Relaxed structures: Fm-3m HoAs(100) on I41/amd NbBO4(110)

6 cells of HoAs(100) on 4 of NbBO4(110), with [001] along [001]; the film is strained by +1.7% and −4.9% in the plane and +0.7% along its normal. The learned potential PET-MAD placed the film on the substrate, for up to three pairs of terminations. DFT then relaxed up to 6 Å on each side of the interface, with the rest of the substrate held and the rest of the film rigid, and the same atoms of each slab alone.

The interface (24 As, 32 B, 24 Ho, 32 Nb and 128 O atoms), relaxed in r2SCAN+rVV10:
240
Lattice="2.9009 4.6517 0 -14.9188 9.3035 0 0 0 43.2" pbc="T T F"
O -1.28 1.044 7.503
O -0.981 3.604 7.493
O -8.74 5.696 7.503
O -3.56 5.696 7.503
O -8.44 8.256 7.493
O -3.26 8.256 7.493
O -11.019 10.347 7.503
O -10.72 12.908 7.493
B -1.139 2.324 8.246
B -8.599 6.976 8.246
B -3.419 6.976 8.246
B -10.878 11.628 8.246
Nb -4.87 4.652 8.471
Nb 0.31 4.652 8.471
Nb -12.33 9.304 8.471
Nb -7.149 9.304 8.471
O -2.377 2.059 9.109
O 0.086 2.601 9.126
O -9.836 6.711 9.109
O -4.656 6.711 9.109
O -7.374 7.253 9.126
O -2.194 7.253 9.126
O -12.115 11.363 9.109
O -9.653 11.905 9.126
O -3.474 4.284 9.833
O 1.706 4.284 9.833
O -6.269 5.024 9.826
O -1.089 5.024 9.826
O -10.933 8.935 9.833
O -5.753 8.935 9.833
O -13.728 9.676 9.826
O -8.548 9.676 9.826
B -0.001 0.001 10.619
Nb -3.73 2.327 10.584
Nb 1.45 2.327 10.584
B -7.46 4.652 10.619
B -2.28 4.652 10.619
Nb -11.19 6.979 10.584
Nb -6.009 6.979 10.584
B -9.739 9.304 10.619
O -0.151 1.22 11.391
O -2.124 3.431 11.386
O -7.61 5.872 11.391
O -2.43 5.872 11.391
O -9.583 8.082 11.386
O -4.403 8.082 11.386
O -9.889 10.524 11.391
O -11.862 12.734 11.386
O -4.712 3.427 12.003
O 0.468 3.427 12.003
O -5.025 5.878 12.002
O 0.155 5.877 12.002
O -12.171 8.079 12.003
O -6.991 8.079 12.003
O -12.485 10.529 12.002
O -7.305 10.529 12.002
Nb -1.14 2.326 12.788
B -4.869 4.652 12.788
B 0.311 4.652 12.788
Nb -8.599 6.978 12.788
Nb -3.419 6.978 12.788
B -12.329 9.303 12.788
B -7.149 9.303 12.788
Nb -10.878 11.629 12.788
O -6.043 4.254 13.574
O -0.863 4.254 13.574
O -3.696 5.049 13.574
O 1.485 5.049 13.574
O -13.503 8.906 13.574
O -8.322 8.906 13.574
O -11.155 9.701 13.574
O -5.975 9.701 13.574
O 0.277 1.928 14.2
O -2.556 2.723 14.2
O -7.183 6.58 14.2
O -2.003 6.58 14.2
O -10.015 7.375 14.2
O -4.835 7.375 14.2
O -9.462 11.232 14.2
O -12.295 12.027 14.2
Nb 0 0 14.986
B -3.73 2.326 14.986
B 1.45 2.326 14.986
Nb -7.459 4.652 14.986
Nb -2.279 4.652 14.986
B -11.189 6.978 14.986
B -6.009 6.978 14.986
Nb -9.739 9.303 14.986
O -3.889 3.555 15.771
O 1.291 3.555 15.771
O -5.849 5.749 15.771
O -0.669 5.749 15.771
O -11.349 8.207 15.771
O -6.169 8.207 15.771
O -13.309 10.4 15.771
O -8.129 10.4 15.771
O -0.98 1.097 16.398
O -1.299 3.555 16.398
O -8.44 5.749 16.398
O -3.259 5.749 16.398
O -8.758 8.207 16.398
O -3.578 8.207 16.398
O -10.719 10.4 16.398
O -11.038 12.858 16.398
B -1.14 2.326 17.183
Nb -4.869 4.652 17.183
Nb 0.311 4.652 17.183
B -8.599 6.978 17.183
B -3.419 6.978 17.183
Nb -12.329 9.303 17.183
Nb -7.149 9.303 17.183
B -10.878 11.629 17.183
O -2.313 1.928 17.969
O 0.034 2.723 17.969
O -9.773 6.58 17.969
O -4.593 6.58 17.969
O -7.425 7.375 17.969
O -2.245 7.375 17.969
O -12.052 11.232 17.969
O -9.704 12.027 17.969
O -3.453 4.254 18.595
O 1.727 4.254 18.595
O -6.286 5.049 18.595
O -1.106 5.049 18.595
O -10.912 8.906 18.595
O -5.732 8.906 18.595
O -13.745 9.701 18.595
O -8.565 9.701 18.595
B 0 0 19.381
Nb -3.73 2.326 19.381
Nb 1.45 2.326 19.381
B -7.459 4.652 19.381
B -2.279 4.652 19.381
Nb -11.189 6.978 19.381
Nb -6.009 6.978 19.381
B -9.739 9.303 19.381
O -0.167 1.216 20.163
O -2.11 3.427 20.157
O -7.609 5.894 20.174
O -2.43 5.884 20.164
O -9.589 8.073 20.188
O -4.391 8.09 20.167
O -9.909 10.524 20.158
O -11.87 12.72 20.154
O -4.662 3.431 20.813
O 0.478 3.422 20.8
O -4.99 5.882 20.791
O 0.154 5.873 20.797
O -12.21 8.076 20.766
O -6.978 8.078 20.849
O -12.544 10.529 20.802
O -7.325 10.538 20.85
Nb -1.125 2.321 21.567
B 0.31 4.649 21.578
B -4.787 4.673 21.581
Nb -8.598 6.979 21.614
Nb -3.396 6.994 21.574
B -12.42 9.279 21.56
B -7.132 9.31 21.631
Nb -10.914 11.619 21.56
O -13.573 8.855 22.345
O -11.223 9.667 22.327
O -0.835 4.247 22.381
O -5.955 4.29 22.377
O 1.461 5.039 22.385
O -3.649 5.095 22.394
O -8.343 8.883 22.426
O -5.914 9.742 22.379
O -2.506 2.762 22.941
O -9.524 11.179 22.938
O 0.228 1.866 23.004
O -2.029 6.636 23.04
O -4.763 7.459 22.977
O -12.274 11.935 23.067
O -7.189 6.72 23.164
O -10.006 7.251 23.179
B -3.676 2.373 23.726
Nb -7.252 4.749 23.748
Nb -9.915 9.234 23.695
Nb 2.768 4.591 23.8
Nb -2.184 4.682 23.795
B -13.497 11.478 23.803
B -5.893 7.153 23.862
B -8.451 11.57 23.86
O -0.601 5.823 24.511
O -11.536 8.202 24.499
O -13.416 10.193 24.534
O 1.242 3.394 24.578
O -3.717 3.566 24.585
O -5.711 5.952 24.63
O -5.809 8.496 24.62
O -8.564 10.29 24.701
Ho -12.701 8.92 26.36
As -0.702 0.968 26.485
Ho -3.431 2.296 26.484
Ho -4.656 6.027 26.619
As -11.357 11.281 26.611
Ho 0.81 3.276 26.688
As -1.969 4.604 26.662
As -3.159 8.31 26.664
Ho -8.999 9.676 26.926
Ho -8.359 5.283 26.977
As -10.346 7.283 26.966
As -7.002 7.666 27.004
Ho -0.72 0.879 29.547
As -3.264 2.342 29.58
As 0.719 3.211 29.604
Ho -5.762 3.836 29.613
Ho -1.833 4.682 29.581
As -4.322 6.163 29.629
As -13.125 8.73 29.573
Ho -11.66 11.04 29.58
As -8.219 5.433 29.748
Ho -10.669 7.176 29.723
Ho -6.765 7.764 29.738
As -9.201 9.497 29.75
As -0.747 0.857 32.517
Ho -3.23 2.406 32.546
Ho 0.707 3.181 32.546
As -5.72 3.958 32.517
As -1.783 4.734 32.517
Ho -8.203 5.507 32.546
Ho -4.266 6.282 32.546
As -10.693 7.059 32.517
As -6.756 7.835 32.517
Ho -13.176 8.608 32.546
Ho -9.239 9.384 32.546
As -11.729 10.936 32.517
Ho -0.746 0.858 35.36
Ho -5.719 3.96 35.36
Ho -1.782 4.735 35.36
Ho -10.692 7.061 35.36
Ho -6.755 7.836 35.36
Ho -11.728 10.937 35.36
As -3.231 2.408 35.52
As 0.706 3.183 35.52
As -8.204 5.509 35.52
As -4.267 6.284 35.52
As -13.177 8.61 35.52
As -9.24 9.385 35.52

The strained slab of Fm-3m HoAs(100) alone (24 As and 24 Ho atoms), relaxed in r2SCAN+rVV10:
48
Lattice="2.9009 4.6517 0 -14.9188 9.3035 0 0 0 22.4" pbc="T T F"
As -0.696 0.916 6.804
As -5.669 4.018 6.804
As -1.732 4.793 6.803
As -10.642 7.119 6.804
As -6.705 7.894 6.803
As -11.678 10.995 6.803
Ho -3.183 2.467 6.981
Ho 0.754 3.243 6.981
Ho -8.156 5.569 6.981
Ho -4.219 6.344 6.981
Ho -13.129 8.67 6.981
Ho -9.192 9.445 6.981
Ho -0.697 0.916 9.747
Ho -5.67 4.017 9.748
Ho -1.733 4.792 9.748
Ho -10.642 7.118 9.748
Ho -6.706 7.893 9.748
Ho -11.678 10.995 9.748
As -3.183 2.466 9.79
As 0.754 3.242 9.79
As -8.156 5.567 9.79
As -4.219 6.343 9.79
As -13.129 8.669 9.79
As -9.192 9.444 9.79
As -0.698 0.915 12.644
As -5.671 4.016 12.644
As -1.734 4.791 12.644
As -10.644 7.117 12.644
As -6.707 7.892 12.644
As -11.68 10.994 12.644
Ho -3.181 2.464 12.672
Ho 0.755 3.239 12.672
Ho -8.154 5.565 12.672
Ho -4.217 6.34 12.672
Ho -13.127 8.666 12.672
Ho -9.19 9.441 12.672
Ho -0.698 0.916 15.486
Ho -5.67 4.017 15.486
Ho -1.733 4.793 15.486
Ho -10.643 7.119 15.486
Ho -6.707 7.894 15.486
Ho -11.679 10.995 15.486
As -3.182 2.466 15.646
As 0.755 3.241 15.646
As -8.155 5.567 15.646
As -4.218 6.342 15.646
As -13.128 8.668 15.646
As -9.191 9.443 15.646
